Relaxed structures from a DFT study of interstitial Ag at the 30° Shockley partial in Si (Fd-3m)

They can include metastable forms and reference structures, such as a clean host or a free molecule. Learned potentials proposed many of the starting structures, and made any amorphous part.

The defect in the perfect supercell (AgSi576), relaxed in r2SCAN:
577
Lattice="20.0042 -18.8602 0 20.0042 18.8602 0 0 0 15.3993" pbc="T T T"
Si 20.002 -16.501 0
Si 22.224 -15.717 0.001
Si 15.558 -13.356 -0.001
Si 22.221 -13.36 0.002
Si 17.78 -12.572 0
Si 24.443 -12.576 0.003
Si 11.114 -10.214 -0.001
Si 17.778 -10.215 0
Si 24.427 -10.219 0.008
Si 13.336 -9.429 -0.001
Si 20 -9.43 0.001
Si 26.642 -9.427 0.022
Si 13.336 -7.072 0
Si 20.002 -7.073 0.001
Si 26.659 -7.069 0.004
Si 8.892 -6.286 -0.001
Si 15.558 -6.287 0
Si 22.223 -6.286 0.001
Si 28.878 -6.274 0.018
Si 8.891 -3.929 0
Si 15.559 -3.93 0.001
Si 22.225 -3.929 0.001
Si 28.887 -3.918 0.002
Si 35.568 -3.919 0.002
Si 4.446 -3.144 -0.001
Si 11.114 -3.144 0
Si 17.782 -3.145 0.001
Si 24.447 -3.141 0.001
Si 31.105 -3.117 0.018
Si 4.444 -0.787 0
Si 11.114 -0.787 0.001
Si 17.784 -0.789 0.001
Si 24.449 -0.784 0
Si 31.113 -0.764 0.005
Si 37.787 -0.781 -0.001
Si 0.001 0.002 0
Si 6.667 -0.003 0.001
Si 13.337 -0.004 0.001
Si 20.005 -0.001 0
Si 26.67 0.004 0
Si 33.341 0.008 0.001
Si 6.664 2.354 0.002
Si 13.339 2.354 0.002
Si 20.007 2.356 0
Si 26.672 2.361 -0.001
Si 33.34 2.364 0
Si 8.887 3.136 0.002
Si 15.563 3.134 0.002
Si 22.229 3.143 0
Si 28.893 3.149 -0.001
Si 35.563 3.148 -0.001
Si 8.883 5.492 0.005
Si 15.569 5.49 0.004
Si 22.23 5.5 0
Si 28.895 5.505 -0.001
Si 11.111 6.26 0.004
Si 17.788 6.282 0.001
Si 24.452 6.288 -0.001
Si 31.117 6.289 -0.001
Si 11.09 8.611 0.04
Si 17.795 8.639 0.002
Si 24.453 8.645 -0.001
Si 20.014 9.43 0.001
Si 26.675 9.432 -0.001
Si 13.359 11.82 0.037
Si 20.008 11.787 0
Si 26.673 11.789 -0.001
Si 15.582 12.584 0.002
Si 22.23 12.574 -0.001
Si 22.228 14.931 -0.001
Si 17.787 15.723 -0.001
Si 13.402 9.384 0.111
Si 18.891 -15.715 1.925
Si 18.889 -13.358 1.925
Si 25.556 -13.361 1.927
Si 14.446 -12.571 1.924
Si 21.111 -12.574 1.927
Si 14.446 -10.214 1.925
Si 21.105 -10.217 1.929
Si 27.773 -10.22 1.932
Si 10.003 -9.428 1.923
Si 16.668 -9.429 1.925
Si 23.325 -9.429 1.932
Si 29.992 -9.426 1.945
Si 10.002 -7.071 1.924
Si 16.669 -7.072 1.925
Si 23.331 -7.072 1.928
Si 30.002 -7.07 1.93
Si 12.225 -6.286 1.925
Si 18.891 -6.288 1.926
Si 25.553 -6.284 1.93
Si 32.22 -6.275 1.943
Si 5.557 -3.928 1.924
Si 12.225 -3.929 1.925
Si 18.893 -3.931 1.925
Si 25.558 -3.927 1.926
Si 32.229 -3.918 1.929
Si 7.78 -3.144 1.925
Si 14.448 -3.145 1.925
Si 21.115 -3.144 1.926
Si 27.779 -3.136 1.929
Si 34.453 -3.138 1.927
Si 1.111 -0.784 1.924
Si 7.779 -0.787 1.926
Si 14.449 -0.788 1.926
Si 21.117 -0.787 1.925
Si 27.781 -0.779 1.926
Si 34.452 -0.78 1.925
Si 3.334 0 1.925
Si 10.002 -0.003 1.926
Si 16.673 -0.005 1.926
Si 23.338 0.001 1.925
Si 30.001 0.013 1.93
Si 36.674 0.004 1.925
Si 3.332 2.358 1.926
Si 10.001 2.354 1.927
Si 16.675 2.351 1.927
Si 23.34 2.358 1.924
Si 30.004 2.368 1.926
Si 36.673 2.361 1.924
Si 5.554 3.142 1.927
Si 12.227 3.134 1.928
Si 18.897 3.14 1.926
Si 25.561 3.145 1.924
Si 32.228 3.148 1.925
Si 12.226 5.491 1.933
Si 18.899 5.497 1.926
Si 25.563 5.503 1.924
Si 32.228 5.505 1.924
Si 7.775 6.283 1.929
Si 14.457 6.253 1.937
Si 21.12 6.286 1.925
Si 27.784 6.29 1.924
Si 21.124 8.643 1.925
Si 27.785 8.647 1.923
Si 16.705 9.432 1.935
Si 23.344 9.431 1.924
Si 16.68 11.79 1.931
Si 23.341 11.788 1.924
Si 18.901 12.575 1.926
Si 25.562 12.575 1.924
Si 18.896 14.933 1.925
Si 21.118 15.719 1.924
Si 14.506 8.603 2.011
Si 20.002 -16.502 3.85
Si 15.556 -13.357 3.849
Si 17.779 -12.573 3.85
Si 11.113 -10.213 3.849
Si 13.335 -9.429 3.849
Si 13.335 -7.072 3.85
Si 8.892 -6.286 3.849
Si 15.558 -6.287 3.85
Si 8.891 -3.929 3.85
Si 28.893 -3.925 3.85
Si 35.565 -3.926 3.85
Si 4.447 -3.142 3.849
Si 17.782 -3.147 3.85
Si 4.445 -0.785 3.85
Si 17.785 -0.791 3.85
Si 37.786 -0.784 3.849
Si 0 0.001 3.849
Si 33.34 0.005 3.849
Si 20.008 2.355 3.85
Si 26.672 2.361 3.85
Si 33.339 2.362 3.849
Si 22.229 3.143 3.849
Si 35.562 3.146 3.849
Si 22.231 5.5 3.849
Si 28.894 5.507 3.849
Si 24.453 6.288 3.848
Si 31.117 6.29 3.849
Si 24.456 8.645 3.848
Si 26.676 9.433 3.848
Si 26.674 11.789 3.848
Si 22.232 12.575 3.849
Si 22.229 14.932 3.849
Si 17.784 15.719 3.849
Si 22.225 -15.717 3.85
Si 22.224 -13.36 3.851
Si 24.445 -12.574 3.852
Si 17.776 -10.215 3.851
Si 24.442 -10.217 3.853
Si 19.997 -9.43 3.852
Si 26.664 -9.429 3.855
Si 20.001 -7.073 3.851
Si 26.668 -7.072 3.851
Si 22.222 -6.286 3.852
Si 28.89 -6.283 3.854
Si 15.559 -3.931 3.85
Si 22.225 -3.929 3.851
Si 11.114 -3.145 3.85
Si 24.447 -3.141 3.851
Si 31.114 -3.135 3.852
Si 11.114 -0.788 3.851
Si 24.448 -0.784 3.85
Si 31.116 -0.778 3.85
Si 6.668 -0.001 3.85
Si 13.338 -0.005 3.851
Si 20.006 -0.002 3.85
Si 26.67 0.004 3.851
Si 6.667 2.357 3.851
Si 13.339 2.351 3.853
Si 8.89 3.141 3.852
Si 15.565 3.129 3.855
Si 28.893 3.151 3.85
Si 8.889 5.498 3.852
Si 15.571 5.483 3.861
Si 11.112 6.282 3.853
Si 17.789 6.282 3.852
Si 11.113 8.639 3.856
Si 17.802 8.64 3.859
Si 13.332 9.433 3.87
Si 20.02 9.431 3.853
Si 13.341 11.791 3.855
Si 20.011 11.788 3.851
Si 15.563 12.577 3.851
Si 18.891 -15.715 5.774
Si 18.89 -13.358 5.775
Si 25.558 -13.36 5.776
Si 14.445 -12.571 5.774
Si 21.112 -12.573 5.775
Si 14.444 -10.214 5.774
Si 21.11 -10.216 5.775
Si 27.78 -10.218 5.776
Si 10.003 -9.428 5.774
Si 16.665 -9.429 5.775
Si 23.331 -9.43 5.776
Si 10.002 -7.071 5.774
Si 16.667 -7.072 5.775
Si 23.334 -7.073 5.776
Si 30.007 -7.072 5.775
Si 12.224 -6.286 5.775
Si 18.89 -6.287 5.775
Si 25.557 -6.285 5.775
Si 32.228 -6.283 5.774
Si 5.558 -3.928 5.774
Si 12.225 -3.93 5.775
Si 18.892 -3.931 5.775
Si 25.559 -3.928 5.775
Si 32.23 -3.925 5.774
Si 7.78 -3.143 5.774
Si 14.448 -3.146 5.775
Si 21.114 -3.143 5.775
Si 27.781 -3.14 5.774
Si 34.452 -3.139 5.773
Si 1.111 -0.785 5.774
Si 7.78 -0.786 5.775
Si 14.45 -0.79 5.776
Si 21.116 -0.787 5.775
Si 27.782 -0.782 5.774
Si 34.451 -0.782 5.773
Si 3.334 0.001 5.774
Si 10.003 -0.002 5.775
Si 16.674 -0.01 5.775
Si 23.338 0.001 5.775
Si 30.003 0.007 5.774
Si 36.674 0.003 5.773
Si 16.679 2.344 5.776
Si 3.332 2.358 5.775
Si 10.002 2.356 5.776
Si 23.34 2.358 5.774
Si 30.005 2.364 5.774
Si 36.673 2.36 5.774
Si 5.555 3.143 5.775
Si 12.226 3.139 5.776
Si 18.898 3.138 5.775
Si 25.561 3.147 5.774
Si 32.227 3.147 5.774
Si 12.227 5.495 5.776
Si 18.902 5.496 5.775
Si 25.562 5.504 5.774
Si 32.227 5.504 5.774
Si 7.777 6.285 5.776
Si 14.451 6.279 5.775
Si 21.123 6.285 5.774
Si 27.783 6.292 5.774
Si 14.458 8.637 5.775
Si 21.132 8.642 5.774
Si 27.785 8.648 5.774
Si 9.999 9.431 5.776
Si 16.679 9.431 5.774
Si 23.349 9.431 5.773
Si 16.677 11.788 5.774
Si 23.343 11.789 5.774
Si 18.898 12.575 5.773
Si 25.564 12.575 5.774
Si 18.895 14.933 5.773
Si 21.117 15.718 5.774
Si 20.003 -16.501 7.699
Si 22.225 -15.717 7.699
Si 15.557 -13.357 7.698
Si 22.224 -13.36 7.7
Si 17.779 -12.573 7.699
Si 24.446 -12.574 7.7
Si 11.113 -10.213 7.699
Si 17.776 -10.215 7.699
Si 24.443 -10.217 7.699
Si 13.335 -9.429 7.699
Si 19.997 -9.43 7.698
Si 26.664 -9.429 7.698
Si 13.335 -7.072 7.7
Si 20.001 -7.073 7.7
Si 26.668 -7.072 7.7
Si 8.892 -6.286 7.699
Si 15.557 -6.287 7.7
Si 22.222 -6.286 7.699
Si 28.89 -6.283 7.696
Si 8.891 -3.929 7.7
Si 15.559 -3.93 7.7
Si 22.225 -3.929 7.7
Si 28.893 -3.925 7.699
Si 35.565 -3.926 7.697
Si 4.447 -3.142 7.699
Si 11.114 -3.144 7.7
Si 17.782 -3.147 7.701
Si 24.447 -3.141 7.699
Si 31.114 -3.135 7.695
Si 4.446 -0.785 7.699
Si 11.114 -0.787 7.7
Si 17.784 -0.791 7.701
Si 24.449 -0.784 7.699
Si 31.116 -0.778 7.696
Si 37.786 -0.783 7.698
Si 0 0.001 7.698
Si 6.668 0 7.7
Si 13.338 -0.005 7.7
Si 20.006 -0.002 7.701
Si 26.67 0.005 7.698
Si 33.339 0.005 7.697
Si 6.667 2.357 7.7
Si 13.339 2.352 7.699
Si 20.008 2.355 7.7
Si 26.672 2.362 7.698
Si 33.339 2.362 7.698
Si 8.89 3.141 7.7
Si 15.565 3.129 7.697
Si 22.229 3.143 7.7
Si 35.562 3.146 7.698
Si 28.892 3.151 7.696
Si 8.889 5.498 7.7
Si 15.57 5.484 7.691
Si 22.231 5.5 7.699
Si 28.894 5.507 7.697
Si 11.112 6.282 7.699
Si 17.789 6.282 7.698
Si 24.453 6.288 7.699
Si 31.117 6.29 7.698
Si 11.113 8.639 7.696
Si 17.803 8.641 7.689
Si 24.456 8.645 7.699
Si 13.333 9.434 7.679
Si 20.021 9.431 7.694
Si 26.676 9.432 7.699
Si 13.341 11.791 7.694
Si 20.011 11.788 7.696
Si 26.674 11.789 7.699
Si 15.563 12.577 7.697
Si 22.232 12.575 7.698
Si 22.229 14.932 7.698
Si 17.784 15.72 7.698
Si 14.507 8.604 9.539
Si 18.891 -15.715 9.623
Si 18.889 -13.358 9.624
Si 25.556 -13.361 9.624
Si 14.446 -12.571 9.623
Si 21.111 -12.574 9.624
Si 14.446 -10.214 9.624
Si 21.105 -10.216 9.623
Si 27.774 -10.22 9.62
Si 10.003 -9.428 9.624
Si 16.668 -9.429 9.624
Si 23.325 -9.429 9.619
Si 29.993 -9.426 9.607
Si 10.002 -7.071 9.624
Si 16.669 -7.072 9.625
Si 23.331 -7.072 9.624
Si 30.002 -7.069 9.62
Si 12.224 -6.286 9.625
Si 18.891 -6.288 9.625
Si 25.553 -6.285 9.621
Si 32.22 -6.274 9.605
Si 5.557 -3.928 9.624
Si 12.225 -3.929 9.625
Si 18.893 -3.931 9.626
Si 25.558 -3.927 9.624
Si 32.229 -3.918 9.617
Si 7.78 -3.144 9.624
Si 14.448 -3.145 9.625
Si 21.115 -3.144 9.625
Si 27.779 -3.136 9.62
Si 34.453 -3.138 9.62
Si 1.111 -0.784 9.623
Si 7.779 -0.787 9.624
Si 14.449 -0.788 9.625
Si 21.117 -0.787 9.625
Si 27.781 -0.779 9.622
Si 34.452 -0.78 9.622
Si 3.334 0 9.624
Si 10.002 -0.002 9.625
Si 16.673 -0.005 9.625
Si 23.338 0.001 9.624
Si 30.001 0.014 9.617
Si 36.675 0.004 9.622
Si 3.332 2.358 9.624
Si 10.002 2.355 9.624
Si 16.676 2.351 9.624
Si 23.34 2.358 9.624
Si 30.004 2.369 9.62
Si 36.673 2.361 9.623
Si 5.554 3.142 9.624
Si 12.227 3.135 9.623
Si 18.897 3.14 9.624
Si 25.561 3.146 9.624
Si 32.228 3.149 9.622
Si 12.227 5.491 9.619
Si 18.899 5.497 9.623
Si 25.563 5.503 9.624
Si 32.228 5.505 9.623
Si 7.776 6.284 9.623
Si 14.458 6.255 9.615
Si 21.121 6.286 9.623
Si 27.784 6.29 9.623
Si 21.124 8.643 9.622
Si 27.786 8.647 9.624
Si 16.706 9.433 9.613
Si 23.344 9.431 9.623
Si 16.681 11.79 9.616
Si 23.341 11.788 9.623
Si 18.902 12.576 9.621
Si 25.562 12.575 9.624
Si 18.896 14.934 9.622
Si 21.118 15.719 9.623
Si 13.402 9.384 11.439
Si 20.002 -16.501 11.548
Si 22.225 -15.717 11.549
Si 15.557 -13.356 11.548
Si 22.222 -13.36 11.549
Si 17.78 -12.572 11.549
Si 24.443 -12.576 11.548
Si 11.113 -10.214 11.549
Si 17.779 -10.215 11.549
Si 24.428 -10.219 11.544
Si 13.336 -9.429 11.549
Si 20 -9.43 11.549
Si 26.643 -9.426 11.531
Si 13.336 -7.072 11.549
Si 26.66 -7.069 11.548
Si 8.891 -6.286 11.549
Si 15.558 -6.287 11.55
Si 22.223 -6.286 11.55
Si 28.878 -6.274 11.532
Si 8.891 -3.929 11.549
Si 28.887 -3.918 11.546
Si 35.568 -3.919 11.544
Si 4.446 -3.143 11.549
Si 11.114 -3.144 11.55
Si 24.447 -3.141 11.549
Si 31.104 -3.115 11.528
Si 4.444 -0.787 11.549
Si 24.449 -0.784 11.549
Si 31.113 -0.763 11.542
Si 37.787 -0.78 11.547
Si 0.001 0.002 11.548
Si 6.667 -0.003 11.549
Si 26.671 0.004 11.548
Si 33.341 0.008 11.546
Si 6.664 2.354 11.549
Si 13.339 2.354 11.549
Si 20.007 2.356 11.55
Si 26.672 2.361 11.549
Si 33.34 2.365 11.547
Si 15.563 3.134 11.549
Si 22.229 3.143 11.549
Si 28.893 3.149 11.548
Si 35.563 3.148 11.548
Si 8.883 5.493 11.547
Si 15.569 5.491 11.548
Si 22.23 5.501 11.549
Si 28.895 5.505 11.548
Si 11.111 6.261 11.548
Si 17.788 6.283 11.549
Si 24.452 6.288 11.549
Si 31.117 6.289 11.548
Si 11.091 8.612 11.513
Si 17.796 8.639 11.546
Si 24.453 8.645 11.548
Si 20.015 9.43 11.547
Si 26.674 9.432 11.549
Si 13.36 11.821 11.511
Si 20.009 11.788 11.547
Si 26.673 11.789 11.549
Si 15.583 12.585 11.545
Si 22.23 12.574 11.548
Si 22.227 14.932 11.548
Si 17.787 15.723 11.547
Si 20.002 -7.073 11.55
Si 15.559 -3.93 11.55
Si 22.225 -3.929 11.55
Si 17.782 -3.145 11.55
Si 11.114 -0.787 11.55
Si 17.784 -0.789 11.55
Si 13.337 -0.003 11.55
Si 20.005 -0.001 11.55
Si 8.887 3.136 11.55
Si 18.894 -15.712 13.474
Si 18.891 -13.356 13.474
Si 25.544 -13.372 13.475
Si 14.446 -12.571 13.474
Si 21.114 -12.572 13.475
Si 27.672 -10.253 13.477
Si 14.446 -10.214 13.474
Si 21.109 -10.215 13.475
Si 29.873 -9.477 13.476
Si 10.002 -9.428 13.473
Si 16.668 -9.429 13.474
Si 23.33 -9.429 13.475
Si 10.002 -7.071 13.474
Si 16.669 -7.072 13.475
Si 23.332 -7.072 13.475
Si 29.959 -7.039 13.474
Si 12.225 -6.286 13.474
Si 18.891 -6.287 13.475
Si 25.555 -6.284 13.475
Si 32.229 -6.145 13.474
Si 5.557 -3.928 13.474
Si 12.225 -3.929 13.475
Si 18.893 -3.93 13.475
Si 25.557 -3.926 13.475
Si 32.227 -3.812 13.472
Si 7.78 -3.144 13.474
Si 14.448 -3.145 13.475
Si 21.115 -3.144 13.475
Si 27.779 -3.138 13.474
Si 34.474 -3.117 13.473
Si 1.109 -0.786 13.473
Si 7.779 -0.787 13.475
Si 14.449 -0.788 13.475
Si 21.117 -0.786 13.475
Si 27.782 -0.78 13.473
Si 34.458 -0.764 13.473
Si 3.332 -0.003 13.474
Si 10.002 -0.002 13.475
Si 16.672 -0.004 13.475
Si 23.338 0.001 13.474
Si 30.003 0.009 13.473
Si 36.681 0.012 13.473
Si 3.327 2.353 13.474
Si 10 2.355 13.475
Si 16.675 2.353 13.475
Si 23.34 2.358 13.474
Si 30.005 2.365 13.473
Si 36.676 2.367 13.473
Si 5.549 3.133 13.475
Si 12.226 3.135 13.475
Si 18.896 3.14 13.475
Si 25.561 3.146 13.474
Si 32.228 3.147 13.473
Si 12.226 5.492 13.476
Si 18.899 5.498 13.474
Si 25.562 5.503 13.473
Si 32.228 5.504 13.473
Si 7.763 6.257 13.476
Si 14.454 6.259 13.475
Si 21.12 6.286 13.474
Si 27.784 6.29 13.473
Si 14.496 8.61 13.474
Si 21.122 8.643 13.473
Si 27.785 8.647 13.473
Si 16.698 9.433 13.474
Si 23.343 9.431 13.473
Ag 12.221 10.219 13.474
Si 16.679 11.79 13.473
Si 23.34 11.788 13.473
Si 18.901 12.576 13.473
Si 25.562 12.575 13.473
Si 18.894 14.933 13.473
Si 21.117 15.717 13.473
